Relaxed structures: amorphous SiO2/HfO2 with an oxide layer of 75% Ti and 25% Pa

Each slab has the added oxide between SiO2 below and HfO2 above. Learned potentials melted, quenched and relaxed it. DFT then relaxed only its middle, for up to 12 steps.

A slab (Hf24O113Pa2Si24Ti6), relaxed in r2SCAN:
169
Lattice="10.5 0 0 0 10.5 0 0 0 29" pbc="T T F"
O 1.498 8.148 5.083
O 4.139 8.991 5.212
O 9.318 9.075 5.185
O 3.448 6.298 5.503
O 6.758 9.815 5.452
Si 2.994 7.885 5.686
Si 0.307 8.926 5.874
O 0.81 10.486 5.977
Si 5.265 9.789 6.138
Si 8.231 9.89 6.111
O 5.073 0.924 6.313
O 8.931 0.849 6.502
O 4.364 3.748 6.543
O 0.397 2.699 6.755
Si 3.603 5.219 6.763
Si 0.012 1.104 6.865
Si 4.455 2.186 7.15
O 2.082 4.79 7.194
O 2.952 1.601 7.348
O 2.825 8.132 7.293
O 10.45 8.149 7.292
O 5.263 8.869 7.516
O 8.076 9.159 7.544
Si 1.056 3.74 7.864
O 4.382 6.175 7.871
O 8.307 6.559 7.963
Si 9.045 8.014 8.122
Si 4.171 7.804 8.152
O 0.596 0.721 8.363
O 5.297 2.321 8.549
Si 2.056 1.378 8.681
O 6.665 4.502 8.664
O 10.365 4.466 8.67
O 1.775 2.932 9.078
Si 7.577 5.754 9.21
Si 6.109 3.243 9.542
O 3.946 8.099 9.68
O 9.392 8.366 9.652
O 2.827 0.74 9.925
O 6.583 6.721 10.091
O 9.088 0.488 10.234
O 7.289 2.378 10.175
Si 10.042 4.384 10.311
O 8.668 5.261 10.318
Si 9.837 9.602 10.589
O 5.042 3.62 10.675
O 0.939 9.727 10.674
Si 8.496 1.769 11.029
O 9.663 2.929 10.984
Si 2.198 0.041 11.244
O 0.728 5.033 11.225
Si 3.631 8.037 11.244
O 2.404 7.039 11.514
Si 6.302 6.78 11.702
O 3.346 9.539 11.757
O 4.995 7.691 12.024
Si 4.806 4.217 12.143
O 9.405 9.25 12.068
O 3.264 4.695 12.163
Si 1.933 5.618 12.162
O 5.941 5.35 12.324
O 1.836 1.042 12.449
O 7.558 7.401 12.443
O 7.902 1.252 12.473
Si 8.61 8.376 13.131
O 5.089 3.161 13.335
O 5.608 10.495 13.536
Si 7.169 0.401 13.681
O 1.49 5.885 13.718
O 1.377 3.183 13.877
O 9.758 7.548 13.882
O 2.201 8.797 13.884
Si 1.834 1.639 13.954
O 7.926 9.5 14.06
O 3.321 1.412 14.677
Pa 4.111 9.402 14.747
O 0.834 0.845 14.97
Ti 4.438 2.988 15.012
O 7.342 1.267 15.054
O 4.271 7.238 15.067
Pa 0.904 7.78 15.117
Ti 1.239 4.494 15.202
O 3.548 4.537 15.275
O 7.292 6.197 15.283
O 10.091 5.115 15.569
O 5.628 3.093 16.318
Ti 3.742 6.131 16.329
Ti 8.523 6.076 16.33
O 1.931 6.156 16.337
O 2.366 8.906 16.322
O 5.377 9.415 16.26
O 1.631 3.128 16.494
O 9.568 7.724 16.46
O 9.387 2.508 16.572
Ti 8.079 1.207 16.671
Ti 0.491 1.418 16.684
O 9.519 0.049 16.898
O 7.83 5.018 17.934
O 4.085 7.488 17.899
O 1.298 0.249 17.957
O 4.034 4.939 18.001
O 7.427 7.633 17.986
O 7.354 10.285 18.046
O 7.467 2.366 18.164
Hf 9.117 8.789 18.187
O 3.876 2.424 18.258
Hf 5.618 3.431 18.337
Hf 5.737 8.882 18.329
O 0.433 4.97 18.419
Hf 2.399 8.91 18.389
O 4.071 10.114 18.387
O 0.455 2.453 18.464
O 0.544 8.121 18.46
Hf 2.182 3.572 18.564
Hf 9.261 3.588 18.622
Hf 4.075 6.208 19.674
Hf 7.49 6.22 19.653
Hf 0.55 6.441 19.746
Hf 0.528 0.92 19.8
Hf 7.46 0.941 19.781
Hf 3.932 1.015 19.784
O 9.175 7.331 19.794
O 5.724 2.064 19.904
O 2.417 7.367 19.85
O 5.75 7.364 19.852
O 9.173 2.086 20.032
O 5.811 4.781 19.989
O 9.322 10.052 19.969
O 2.225 2.146 20.093
O 2.388 4.848 20.156
O 9.085 4.798 20.233
O 5.888 10.002 20.17
O 2.208 10.064 20.21
O 0.526 0.686 21.838
O 4.011 0.679 21.833
O 7.53 0.681 21.838
O 0.527 5.936 21.833
O 4.027 5.931 21.836
O 7.509 5.934 21.838
O 0.521 3.413 22.036
O 4.02 3.402 22.02
O 7.515 3.408 22.026
O 0.526 8.659 22.025
O 4.024 8.655 22.027
O 7.527 8.659 22.035
Hf 2.273 4.526 22.317
Hf 5.766 4.528 22.321
Hf 9.268 4.523 22.319
Hf 2.274 9.776 22.319
Hf 5.773 9.77 22.317
Hf 9.277 9.777 22.325
Hf 0.522 1.94 23.422
Hf 4.018 1.939 23.414
Hf 7.518 1.942 23.416
Hf 0.525 7.192 23.416
Hf 4.023 7.188 23.42
Hf 7.522 7.188 23.422
O 2.269 0.648 23.794
O 5.768 0.648 23.781
O 9.275 0.649 23.796
O 2.275 3.09 23.845
O 5.765 3.088 23.845
O 9.264 3.089 23.844
O 2.275 5.898 23.788
O 5.768 5.896 23.799
O 9.271 5.898 23.785
O 2.273 8.34 23.846
O 5.772 8.338 23.847
O 9.278 8.338 23.848

A slab (Hf24O113Pa2Si24Ti6), relaxed in r2SCAN:
169
Lattice="10.5 0 0 0 10.5 0 0 0 29" pbc="T T F"
O 9.98 6.447 5.109
O 8.835 9.25 5.129
O 8.344 1.584 5.536
O 1.002 4.284 5.455
Si 9.176 7.733 5.747
O 8.813 4.104 5.85
O 4.013 0.08 5.91
O 3.7 4.014 5.872
Si 10.143 5.045 5.949
O 7.734 7.048 5.939
O 5.351 8.254 5.903
O 2.123 1.965 5.975
Si 8.335 0.041 6.058
O 6.27 3.27 6.12
Si 2.203 3.553 6.28
O 1.362 9.98 6.334
Si 7.845 2.907 6.371
O 6.756 10.362 6.397
O 5.545 5.747 6.49
Si 5.262 9.753 6.526
Si 2.582 0.539 6.562
Si 6.294 7.138 6.62
Si 5.084 4.227 6.688
O 10.095 8.07 7.044
O 9.394 0.018 7.313
Si 0.196 9.522 7.399
O 10.331 5.324 7.551
O 1.98 3.914 7.868
O 7.871 2.614 7.986
O 4.989 9.603 8.113
O 2.798 0.661 8.162
O 6.611 7.559 8.167
O 4.756 4.007 8.258
Si 0.583 4.335 8.598
O 10.26 2.956 8.771
O 0.914 9.46 8.848
O 4.361 6.852 8.961
Si 5.335 8.208 8.96
Si 8.773 2.593 9.312
Si 4.76 5.271 9.34
Si 1.985 0.047 9.488
O 0.957 5.059 9.992
O 6.22 5.372 10.035
O 8.764 1.207 10.178
O 1.639 1.443 10.271
O 8.23 3.713 10.312
O 3.611 4.731 10.293
O 5.601 8.737 10.443
O 2.339 9.52 10.743
Si 7.548 5.039 10.897
O 8.674 6.199 10.87
Si 2.209 4.937 11.02
O 0.324 7.681 11.303
Si 9.415 0.904 11.636
O 10.409 10.146 11.58
Si 1.429 2.103 11.744
Si 1.108 9.036 11.758
O 2.02 3.587 11.886
Si 5.13 9.198 11.916
O 4.429 0.169 11.996
O 2.347 6.223 11.969
Si 9.629 6.858 12.012
O 10.335 2.193 12.062
O 7.137 4.794 12.434
O 4.274 7.975 12.533
O 4.6 5.353 12.792
O 8.697 7.943 12.785
O 6.406 9.475 12.834
O 8.456 0.736 12.937
O 2.142 1.273 12.921
Si 3.576 6.584 12.959
O 10.122 5.797 13.134
O 1.647 8.934 13.274
O 5.514 2.945 13.373
Si 5.853 4.533 13.377
Pa 4.103 1.383 13.678
Ti 7.997 9.29 13.665
O 3.036 6.72 14.471
O 9.159 3.555 14.572
Hf 9.353 1.523 14.772
O 6.146 5.205 14.819
Ti 9.84 5.15 14.843
O 9.432 9.795 14.817
O 4.318 10.122 14.947
O 3.24 2.821 14.973
O 7.249 8.391 15.18
Pa 2.196 8.467 15.347
O 8.562 6.2 15.739
O 0.373 7.477 15.66
O 0.603 1.948 15.755
O 7.974 1.173 15.969
O 0.82 4.761 15.957
Ti 6.67 6.522 15.95
Ti 1.942 3.195 16.151
Hf 9.128 8.326 16.267
O 1.419 10.021 16.263
O 4.997 7.364 16.352
Ti 5.136 9.287 16.423
O 3.675 9.33 17.376
O 2.768 4.535 17.492
O 6.365 5.405 17.514
O 2.383 2.034 17.597
O 7.389 7.622 17.572
O 9.546 9.836 17.621
O 6.305 9.951 17.634
O 2.58 7.107 17.694
Hf 0.794 0.744 17.824
O 6.429 2.253 17.8
Hf 4.308 5.902 17.896
Hf 7.825 0.876 18.015
O 9.673 1.944 17.961
O 9.588 4.815 17.968
Hf 0.951 5.823 18.035
O 9.815 7.236 17.977
Ti 8.129 5.948 18.41
O 1.192 9.686 19.132
Hf 2.823 3.112 19.328
O 4.494 4.46 19.295
Hf 2.999 8.601 19.298
Hf 6.145 3.25 19.408
Hf 9.682 3.325 19.407
O 1.076 4.389 19.434
Hf 9.886 8.636 19.42
Hf 6.39 8.679 19.384
O 4.595 7.085 19.506
O 7.823 4.517 19.595
O 8.038 9.774 19.594
O 1.025 1.859 19.783
O 7.994 1.966 19.846
O 1.017 7.156 19.798
O 4.628 9.56 19.78
O 4.472 2.012 19.859
O 8.049 7.143 19.882
O 2.776 3.033 21.47
O 6.281 3.038 21.472
O 9.778 3.034 21.466
O 2.791 8.287 21.477
O 6.287 8.289 21.482
O 9.782 8.284 21.479
O 2.782 0.511 21.667
O 6.283 0.514 21.674
O 9.783 0.51 21.661
O 2.782 5.764 21.665
O 6.282 5.764 21.672
O 9.783 5.763 21.665
Hf 1.031 1.628 21.951
Hf 4.531 1.629 21.958
Hf 8.034 1.629 21.955
Hf 1.033 6.879 21.96
Hf 4.534 6.88 21.964
Hf 8.034 6.883 21.965
Hf 9.78 4.293 23.049
Hf 2.779 4.293 23.051
Hf 6.281 4.294 23.056
Hf 2.784 9.545 23.059
Hf 6.284 9.546 23.063
Hf 9.785 9.547 23.057
O 1.029 3.004 23.42
O 4.53 3.003 23.425
O 8.031 3.005 23.424
O 1.036 8.255 23.429
O 4.534 8.257 23.433
O 8.034 8.256 23.437
O 1.031 0.197 23.483
O 4.531 0.196 23.487
O 8.037 0.198 23.484
O 1.031 5.443 23.48
O 4.528 5.443 23.487
O 8.033 5.444 23.485

A slab (Hf24O113Pa2Si24Ti6), relaxed in r2SCAN:
169
Lattice="10.5 0 0 0 10.5 0 0 0 29" pbc="T T F"
O 6.786 10.088 5.126
O 9.535 0.22 5.331
O 4.285 0.281 5.319
O 1.712 0.873 5.255
O 4.627 8.132 5.386
O 4.343 5.45 5.633
O 7.779 2.079 5.686
O 3.583 2.873 5.678
O 2.183 6.984 5.701
Si 5.308 9.598 5.737
Si 8.001 0.454 5.864
Si 3.167 1.306 5.887
O 9.868 6.897 6.01
Si 0.483 0.132 6.066
Si 3.774 6.914 6.097
O 8.024 4.979 6.277
O 0.832 9.074 6.34
Si 4.42 4.039 6.461
Si 0.841 7.464 6.489
Si 7.532 3.424 6.609
O 5.934 3.531 6.668
Si 8.569 6.41 6.9
O 7.524 7.674 7.142
O 5.565 9.463 7.334
O 7.997 10.326 7.393
O 0.487 0.898 7.513
O 3.092 1.121 7.492
O 3.866 6.94 7.742
Si 7.041 9.083 7.895
O 8.294 2.97 7.961
O 3.903 4.361 7.975
O 1.005 6.893 8.013
O 9.058 6.115 8.41
Si 1.804 0.98 8.458
Si 3.947 5.738 8.848
O 1.805 2.414 9.226
Si 10.277 6.908 9.155
O 10.162 8.532 9.384
O 7.01 8.905 9.451
O 1.768 10.236 9.455
Si 8.434 2.64 9.552
O 5.342 5.901 9.693
O 2.771 5.708 9.922
O 9.927 3.058 9.981
O 8.277 1.137 10.182
Si 0.664 9.416 10.304
O 7.324 3.452 10.416
Si 0.945 2.943 10.47
O 10.188 6.359 10.689
Si 6.539 9.023 10.968
O 1.214 4.426 11.101
O 5.122 9.823 11.11
O 1.601 8.499 11.229
Si 5.519 6.231 11.281
O 10.275 10.352 11.251
Si 8.781 0.366 11.539
Si 2.77 5.33 11.53
O 6.348 7.563 11.565
O 1.349 1.977 11.693
O 7.763 9.653 11.777
O 4.063 6.349 11.939
Si 7.333 3.924 11.969
O 6.318 5.125 12.1
O 3.335 3.911 12.176
Ti 10.369 5.334 12.209
O 8.863 4.371 12.286
O 1.8 6.338 12.476
O 3.738 1.061 12.642
Si 2.096 7.977 12.648
Si 4.47 10.131 12.564
Ti 2.584 2.44 12.936
O 8.799 1.123 12.984
O 6.817 2.884 13.123
O 3.387 8.951 13.053
O 0.832 3.778 13.595
O 5.699 10.147 13.601
O 10.085 6.174 13.875
O 1.147 8.349 13.932
O 1.409 1.117 14.166
Ti 7.765 1.899 14.291
O 2.948 3.036 15
O 8.941 2.976 15.118
O 2.503 6.442 15.105
Ti 0.665 6.601 15.184
Pa 0.505 2.926 15.336
Pa 1.807 9.977 15.318
O 7.845 9.022 15.49
Hf 5.992 9.84 15.499
O 5.042 8.162 15.745
O 4.029 0.461 15.755
O 6.88 1.226 15.831
O 10.141 10.489 15.851
O 10.342 7.998 16.222
O 0.693 4.912 16.267
Si 9.217 9.223 16.291
Ti 3.566 2.113 16.386
Hf 3.923 6.766 16.392
O 1.818 1.261 16.695
O 5.271 5.346 16.659
O 2.433 8.694 16.86
O 4.962 2.649 17.52
O 6.116 9.885 17.742
O 8.683 9.315 17.873
O 10.434 2.97 17.983
O 2.657 6.302 18.017
O 2.558 3.142 18.052
O 7.552 3.2 18.073
O 7.727 6.568 18.081
Hf 6.455 1.379 18.159
Hf 6.449 4.92 18.154
O 0.111 6.489 18.292
Hf 1.14 4.733 18.367
Ti 6.801 8.276 18.408
Hf 1.265 8.122 18.51
O 0.648 10.05 18.543
O 5.223 7.323 18.636
Hf 1.21 1.468 18.665
O 5.005 4.72 19.534
Hf 3.942 2.917 19.642
Hf 8.971 3.04 19.592
O 7.85 1.109 19.691
O 5.309 1.556 19.744
Hf 3.768 6.405 19.737
Hf 9.116 6.449 19.671
Hf 9.368 10.033 19.713
O 10.211 4.668 19.849
O 10.236 1.404 20.034
O 2.5 8.022 20.037
O 10.193 8.201 20.014
O 7.558 8.374 20.043
O 2.512 1.484 20.099
O 2.436 4.801 20.095
O 7.71 4.817 20.079
O 3.607 3.03 21.761
O 8.858 3.026 21.757
O 3.608 6.528 21.76
O 8.857 6.524 21.758
O 3.607 10.027 21.76
O 8.857 10.024 21.758
O 1.079 3.026 21.956
O 6.33 3.025 21.955
O 1.079 6.527 21.955
O 6.328 6.525 21.953
O 1.079 10.027 21.956
O 6.328 10.025 21.953
Hf 2.191 1.277 22.244
Hf 7.441 1.275 22.24
Hf 2.192 4.778 22.244
Hf 7.443 4.775 22.24
Hf 2.193 8.277 22.243
Hf 7.441 8.276 22.241
Hf 4.856 3.025 23.345
Hf 10.104 3.025 23.344
Hf 4.855 6.525 23.344
Hf 10.104 6.524 23.343
Hf 4.856 10.024 23.345
Hf 10.106 10.024 23.344
O 3.558 1.278 23.718
O 8.807 1.278 23.715
O 3.558 4.782 23.72
O 8.808 4.777 23.716
O 3.559 8.278 23.719
O 8.808 8.276 23.715
O 0.75 1.275 23.768
O 6 1.275 23.766
O 0.749 4.775 23.766
O 6 4.774 23.766
O 0.75 8.276 23.768
O 6.001 8.274 23.764

A slab (Hf24O113Pa2Si24Ti6), relaxed in r2SCAN:
169
Lattice="10.5 0 0 0 10.5 0 0 0 29" pbc="T T F"
O 10.209 9.089 5.245
O 7.659 10.104 5.235
O 9.969 1.146 5.332
O 5.818 1.536 5.35
O 5.078 9.391 5.31
O 4.571 6.675 5.426
O 2.568 8.235 5.445
O 1.618 2.688 5.595
Si 6.171 0 5.811
O 4.926 4.071 5.796
O 2.42 5.132 5.836
Si 9.177 10.267 5.765
Si 4.148 8.184 5.899
O 7.561 3.459 5.984
Si 1.2 8.951 5.959
O 1.77 10.483 5.971
Si 0.911 1.338 6.101
Si 6.017 2.934 6.189
Si 4.015 5.354 6.214
Si 1.333 4.062 6.43
O 10.188 4.301 6.436
Si 8.727 3.839 7.074
O 0.701 8.116 7.263
O 6.209 0.022 7.441
O 9.097 10.41 7.405
O 4.386 8.223 7.522
O 0.667 1.459 7.701
O 5.759 2.565 7.76
O 4.184 5.686 7.823
O 8.077 5.046 7.935
O 8.884 2.545 8.047
O 1.819 3.884 7.951
Si 9.695 1.157 8.291
Si 5.887 1.155 8.551
Si 4.749 7.035 8.582
O 6.361 6.863 8.792
Si 0.97 7.788 8.798
O 1.217 6.191 8.891
O 4.359 0.747 9.015
Si 7.357 5.687 9.244
Si 1.419 4.638 9.319
O 2.182 8.665 9.37
O 0.075 3.839 9.71
O 10.199 8.074 9.729
O 9.715 1.25 9.92
O 6.748 1.194 9.956
O 4.162 7.162 10.058
O 6.589 4.579 10.162
O 8.359 6.391 10.289
Si 3.741 0.556 10.485
O 2.224 1.09 10.594
Si 3.1 8.225 10.638
Si 9.899 2.734 10.664
O 2.34 4.687 10.669
Si 9.59 7.169 10.928
O 3.852 9.549 11.085
O 8.665 3.524 11.285
O 4.681 1.33 11.522
Si 6.275 1.352 11.554
Si 7.208 4.122 11.606
O 0.023 6.02 11.622
O 2.244 7.51 11.794
O 0.317 2.383 11.934
Ti 1.747 5.766 12.05
Si 1.535 1.345 12.051
O 9.316 8.246 12.094
O 6.497 2.81 12.213
O 6.93 0.226 12.525
O 1.028 10.422 12.635
O 7.101 5.325 12.691
O 2.618 2.084 12.968
Ti 10.337 9.203 13.244
O 4.526 6.726 13.332
Ti 6.238 6.607 13.709
O 6.916 8.323 13.742
O 2.037 5.341 13.787
Si 7.37 9.872 13.839
O 8.982 10.07 14.037
O 4.701 0.785 14.374
Ti 3.586 2.231 14.454
O 4.466 3.865 14.452
O 0.575 8.074 14.452
Hf 3.591 5.813 14.9
O 6.924 10.414 15.339
O 5.822 5.903 15.372
O 2.067 2.143 15.519
Ti 5.262 0.502 16.089
O 7.679 3.796 16.113
Hf 5.694 3.981 16.199
O 2.67 7.083 16.256
Hf 0.613 7.497 16.277
O 0 0.692 16.444
Si 0.779 2.102 16.438
O 4.592 2.18 16.409
O 10.306 3.363 16.366
O 3.6 10.061 16.373
O 3.78 4.799 16.724
O 9.39 8.531 16.704
O 9.739 6.064 16.854
Ti 8.986 4.38 17.178
Pa 8.541 0.043 17.281
O 6.929 1.419 17.53
O 7.04 8.885 17.838
O 1.44 8.603 17.913
O 1.531 2.181 17.975
O 1.746 5.385 18.123
Pa 2.971 0.095 18.205
O 5.447 3.763 18.221
O 7.577 5.504 18.152
Hf 8.374 7.377 18.18
O 5.081 0.062 18.256
Hf 3.243 3.788 18.406
Hf 3.17 6.967 18.369
O 5.158 7.072 18.39
O 9.262 1.335 18.816
O 9.805 3.911 19.004
O 9.206 9.298 19.073
O 3.887 1.979 19.255
O 3.659 8.853 19.321
Hf 5.963 1.875 19.352
Hf 5.756 8.895 19.445
O 3.914 5.285 19.524
Hf 5.996 5.378 19.531
O 9.817 6.947 19.529
Hf 0.278 2.116 19.654
Hf 0.539 5.358 19.671
Hf 0.426 8.735 19.706
O 1.389 0.175 19.944
O 6.754 0.135 20.142
O 1.709 3.645 20.142
O 1.798 7.106 20.122
O 7.011 7.236 20.081
O 6.867 3.572 20.184
O 0.473 1.889 21.764
O 5.724 1.891 21.768
O 0.478 5.392 21.767
O 5.727 5.39 21.767
O 0.476 8.894 21.767
O 5.727 8.892 21.769
O 3.002 1.891 21.966
O 8.252 1.89 21.964
O 3.005 5.389 21.965
O 8.255 5.39 21.962
O 3.005 8.891 21.965
O 8.253 8.891 21.971
Hf 1.891 0.14 22.25
Hf 7.141 0.14 22.253
Hf 1.891 3.64 22.251
Hf 7.14 3.64 22.251
Hf 1.893 7.14 22.251
Hf 7.142 7.14 22.253
Hf 4.476 1.89 23.355
Hf 9.728 1.889 23.352
Hf 4.479 5.389 23.354
Hf 9.727 5.389 23.352
Hf 4.478 8.89 23.354
Hf 9.731 8.889 23.355
O 0.526 0.141 23.724
O 5.775 0.142 23.726
O 0.523 3.64 23.722
O 5.774 3.639 23.724
O 0.525 7.141 23.723
O 5.775 7.138 23.725
O 3.333 0.141 23.777
O 8.585 0.142 23.779
O 3.332 3.641 23.78
O 8.583 3.64 23.775
O 3.335 7.141 23.776
O 8.584 7.137 23.779

A slab (Hf24O113Pa2Si24Ti6), relaxed in r2SCAN:
169
Lattice="10.5 0 0 0 10.5 0 0 0 30" pbc="T T F"
O 7.376 3.233 5.413
O 6.539 0.26 5.821
Si 7.037 1.801 6.198
O 9.09 5.178 6.313
O 6.461 5.6 6.367
Si 7.638 4.477 6.454
O 8.537 1.467 6.726
O 4.227 7.091 6.827
O 10.352 9.984 6.782
O 5.668 2.308 6.938
O 6.605 8.215 6.885
O 0.634 2.072 7.006
O 10.481 7.232 7.041
Si 6.073 9.755 7.037
Si 5.798 6.813 7.196
O 4.453 9.65 7.174
Si 9.944 0.983 7.312
O 2.06 8.692 7.308
O 3.15 3.108 7.403
O 0.946 4.693 7.415
Si 10.15 5.696 7.438
Si 3.575 8.362 7.644
Si 0.469 8.68 7.558
Si 1.544 3.213 7.744
O 7.687 3.846 7.952
Si 4.573 2.698 8.064
O 6.627 10.364 8.453
O 5.784 6.479 8.803
O 9.738 0.863 8.913
O 9.519 5.755 8.932
O 4.537 1.378 9.02
O 5.279 3.87 8.978
O 0.088 8.867 9.14
O 3.736 7.984 9.233
O 1.504 2.949 9.332
Si 6.876 3.673 9.336
Si 5.978 0.838 9.585
O 6.993 2.116 9.762
Si 4.815 7.012 10.003
Si 9.963 10.133 9.979
Si 9.044 5.15 10.341
O 7.466 4.738 10.387
O 9.797 3.736 10.612
Si 0.9 3.591 10.663
O 1.471 5.1 10.739
O 3.972 5.85 10.717
O 8.542 9.873 10.748
O 5.874 0.207 11.053
O 5.68 7.686 11.207
O 0.47 10.243 11.256
O 9.337 6.271 11.459
Si 2.662 5.712 11.647
O 1.353 2.735 11.947
O 3.931 2.11 12.218
O 2.102 7.127 12.178
Ti 7.69 10.462 12.245
O 2.957 9.751 12.354
O 7.735 1.68 12.608
Hf 4.519 0.283 12.661
Si 2.715 2.982 12.805
O 3.013 4.578 12.77
Si 6.078 7.792 12.794
Pa 1.107 8.899 12.807
Si 8.864 6.27 13.018
O 7.546 7.198 13.08
O 6.174 9.421 13.066
O 8.531 4.752 13.455
O 8.795 9.854 13.726
O 10.108 6.982 13.832
O 5.01 7.084 13.766
O 2.364 2.462 14.313
Pa 7.793 2.987 14.451
O 4.267 0.619 14.603
O 5.696 3.329 14.646
O 1.583 8.92 14.711
O 2.488 6.241 14.84
O 7.385 1.047 15.154
Si 8.061 10.061 15.188
Si 3.156 1.495 15.331
Ti 0.792 6.575 15.319
Ti 4.173 6.59 15.334
O 9.606 2.591 15.481
O 6.938 8.941 15.616
O 0.345 5.011 15.967
Si 5.144 3.529 16.168
O 4.678 5.064 16.23
O 2.256 0.61 16.341
O 8.202 4.763 16.253
O 3.915 7.991 16.425
O 3.812 2.529 16.495
O 8.865 9.946 16.617
O 0.972 7.636 16.8
Ti 10.017 3.617 16.864
Hf 2.439 9.09 17.01
O 6.292 2.92 17.112
Si 7.973 6.024 17.214
O 9.079 7.218 17.174
O 6.592 6.921 17.306
Ti 7.425 8.979 17.409
O 0.814 2.639 17.75
O 6.264 10.265 18.087
Hf 2.893 1.562 18.298
O 8.756 2.933 18.339
O 3.65 10.172 18.264
Hf 6.84 1.746 18.642
O 0.874 5.344 18.644
Hf 0.09 7.116 18.618
O 8.103 5.544 18.778
O 1.25 0.403 18.852
O 1.824 8.26 18.933
O 5.022 4.941 18.966
O 8.511 0.436 19.058
Hf 10.147 1.619 19.191
O 4.812 1.792 19.238
Hf 6.08 6.583 19.326
O 7.572 8.351 19.374
O 2.686 2.947 19.794
O 4.859 8.021 19.806
Hf 4.893 9.936 19.961
O 10.041 8.434 20.102
O 6.797 3.02 20.235
Hf 8.446 4.289 20.348
Hf 4.633 3.715 20.364
Hf 1.36 4.44 20.353
Hf 1.315 9.564 20.382
Ti 8.418 9.594 20.418
O 10.217 3.062 20.513
O 3.122 0.018 20.823
O 6.695 0.07 20.794
O 10.091 5.583 20.849
O 10.173 0.287 20.876
O 3.144 5.222 20.887
O 6.794 5.596 20.907
O 1.4 4.252 22.482
O 4.894 4.253 22.481
O 8.397 4.258 22.476
O 1.395 9.503 22.479
O 4.903 9.505 22.477
O 8.394 9.505 22.479
O 1.396 1.528 22.679
O 4.9 1.528 22.672
O 8.398 1.533 22.663
O 1.4 6.778 22.674
O 4.897 6.78 22.67
O 8.397 6.781 22.672
Hf 3.147 0.416 22.962
Hf 6.65 0.413 22.961
Hf 10.145 0.416 22.962
Hf 3.148 5.663 22.966
Hf 6.646 5.665 22.961
Hf 10.147 5.667 22.962
Hf 1.397 3.001 24.066
Hf 4.899 2.998 24.063
Hf 8.397 3 24.058
Hf 1.398 8.25 24.062
Hf 4.899 8.249 24.061
Hf 8.396 8.25 24.063
O 3.147 4.291 24.44
O 6.646 4.29 24.432
O 10.146 4.293 24.433
O 3.148 9.543 24.431
O 6.647 9.542 24.437
O 10.142 9.543 24.434
O 6.652 1.849 24.486
O 3.149 1.85 24.489
O 10.143 1.852 24.489
O 3.149 7.102 24.49
O 6.646 7.099 24.489
O 10.147 7.101 24.488
